Relaxed crystal structures

Cs3W2NCl10 (I4/mmm), relaxed in r2SCAN+U+rVV10:
{"group": "I4/mmm", "cell": {"a": 7.299, "c": 18.027}, "sites": [["Cs", "2a", 0, 0, 0], ["Cs", "4d", 0, 0.5, 0.25], ["W", "4e", 0, 0, 0.398], ["N", "2b", 0, 0, 0.5], ["Cl", "4e", 0, 0, 0.2571], ["Cl", "16m", 0.2295, 0.2295, 0.3891]]}

WNCl3 (P42nm), relaxed in r2SCAN+U+rVV10:
{"group": "P4_2nm", "cell": {"a": 10.641, "c": 3.969}, "sites": [["W", "4c", 0.1268, 0.1268, 0.5], ["N", "4c", 0.1176, 0.1176, 0.9277], ["Cl", "4c", 0.3941, 0.3941, 0.9171], ["Cl", "8d", 0.3367, 0.1067, 0.4264]]}

WRe3N4Cl8 (C2), relaxed in r2SCAN+U+rVV10:
{"group": "C2", "cell": {"a": 11.567, "b": 3.931, "c": 14.44, "beta": 108.21}, "sites": [["W", "2a", 0, 0.5, 0], ["Re", "2b", 0, 0.5178, 0.5], ["Re", "4c", -0.0005, 0.5172, 0.2492], ["N", "2a", 0, 0.9393, 0], ["N", "2b", 0, 0.9445, 0.5], ["N", "4c", -0.0007, 0.9432, 0.2494], ["Cl", "4c", 0.1473, 0.4328, 0.165], ["Cl", "4c", 0.8519, 0.4332, 0.0906], ["Cl", "4c", 0.1419, 0.4382, 0.4099], ["Cl", "4c", 0.858, 0.4372, 0.3393]]}

WNCl2 (Imm2), relaxed in r2SCAN+U+rVV10:
{"group": "Imm2", "cell": {"a": 3.507, "b": 11.621, "c": 3.956}, "sites": [["W", "2a", 0, 0, 0.5], ["N", "2a", 0, 0, 0.9345], ["Cl", "4d", 0, 0.3529, 0.9262]]}

NbNCl2 (Cmcm), relaxed in r2SCAN+U+rVV10:
{"group": "Cmcm", "cell": {"a": 13.899, "b": 7.444, "c": 4.071}, "sites": [["Nb", "4c", 0, 0.1467, 0.25], ["N", "4c", 0, 0.888, 0.25], ["Cl", "8g", 0.1448, 0.294, 0.25]]}

K2WNCl5 (I4mm), relaxed in r2SCAN+U+rVV10:
{"group": "I4mm", "cell": {"a": 6.664, "c": 10.085}, "sites": [["W", "2a", 0, 0, 0.5], ["N", "2a", 0, 0, 0.6671], ["Cl", "2a", 0, 0, 0.2291], ["Cl", "8c", 0.2488, 0.2488, 0.468], ["K", "4b", 0, 0.5, 0.7219]]}

ReNCl4 (I4), relaxed in r2SCAN+U+rVV10:
{"group": "I4", "cell": {"a": 8.217, "c": 4.002}, "sites": [["Re", "2a", 0, 0, 0.5], ["N", "2a", 0, 0, 0.9161], ["Cl", "8c", 0.2648, 0.0756, 0.4121]]}

WNCl2 (Cmcm), relaxed in r2SCAN+U+rVV10:
{"group": "Cmcm", "cell": {"a": 14.167, "b": 6.727, "c": 4.002}, "sites": [["W", "4c", 0, 0.1358, 0.25], ["N", "4c", 0, 0.8503, 0.25], ["Cl", "8g", 0.1464, 0.2751, 0.25]]}

WNCl2 (Cmcm), no spin, relaxed in r2SCAN+U+rVV10:
{"group": "Cmcm", "cell": {"a": 14.167, "b": 6.727, "c": 4.002}, "sites": [["W", "4c", 0, 0.1358, 0.25], ["N", "4c", 0, 0.8503, 0.25], ["Cl", "8g", 0.1464, 0.2751, 0.25]]}

WTc3N4Cl8 (C2), relaxed in r2SCAN+U+rVV10:
{"group": "C2", "cell": {"a": 11.667, "b": 4.005, "c": 14.227, "beta": 107.75}, "sites": [["W", "2a", 0, 0.5, 0], ["Tc", "2b", 0, 0.5246, 0.5], ["Tc", "4c", -0.0006, 0.5243, 0.25], ["N", "2a", 0, 0.9297, 0], ["N", "2b", 0, 0.9283, 0.5], ["N", "4c", -0.0008, 0.9276, 0.2499], ["Cl", "4c", 0.1468, 0.4264, 0.1652], ["Cl", "4c", 0.8521, 0.4271, 0.0909], ["Cl", "4c", 0.1433, 0.4298, 0.4107], ["Cl", "4c", 0.8564, 0.429, 0.3395]]}

WTc3N3Cl9 (Cm), relaxed in r2SCAN+U+rVV10:
{"group": "Cm", "cell": {"a": 11.769, "b": 3.566, "c": 16.752, "beta": 111.02}, "sites": [["Tc", "2a", 0, 0, 0], ["Tc", "2a", 0.0033, 0, 0.2392], ["Tc", "2a", 0.0153, 0, 0.4738], ["W", "2a", 0.0217, 0, 0.6929], ["N", "2a", -0.0025, 0, 0.0955], ["N", "2a", 0.0068, 0, 0.3371], ["N", "2a", 0.0227, 0, 0.5769], ["Cl", "2a", 0.0117, 0, 0.8346], ["Cl", "2a", 0.6453, 0, 0.0174], ["Cl", "2a", 0.356, 0, 0.9397], ["Cl", "2a", 0.6471, 0, 0.2511], ["Cl", "2a", 0.3583, 0, 0.1834], ["Cl", "2a", 0.6584, 0, 0.4872], ["Cl", "2a", 0.3687, 0, 0.4234], ["Cl", "2a", 0.6768, 0, 0.7376], ["Cl", "2a", 0.3663, 0, 0.6523]]}

WTc3N4Cl8 (C2), relaxed in r2SCAN:
{"group": "C2", "cell": {"a": 12.284, "b": 4.037, "c": 14.181, "beta": 106.78}, "sites": [["W", "2a", 0, 0.5, 0], ["Tc", "2b", 0, 0.5257, 0.5], ["Tc", "4c", -0.0002, 0.5248, 0.2489], ["N", "2a", 0, 0.9241, 0], ["N", "2b", 0, 0.9254, 0.5], ["N", "4c", -0.0003, 0.9243, 0.2489], ["Cl", "4c", 0.1398, 0.4259, 0.1618], ["Cl", "4c", 0.8599, 0.4263, 0.0916], ["Cl", "4c", 0.1359, 0.431, 0.4084], ["Cl", "4c", 0.8641, 0.4306, 0.3406]]}
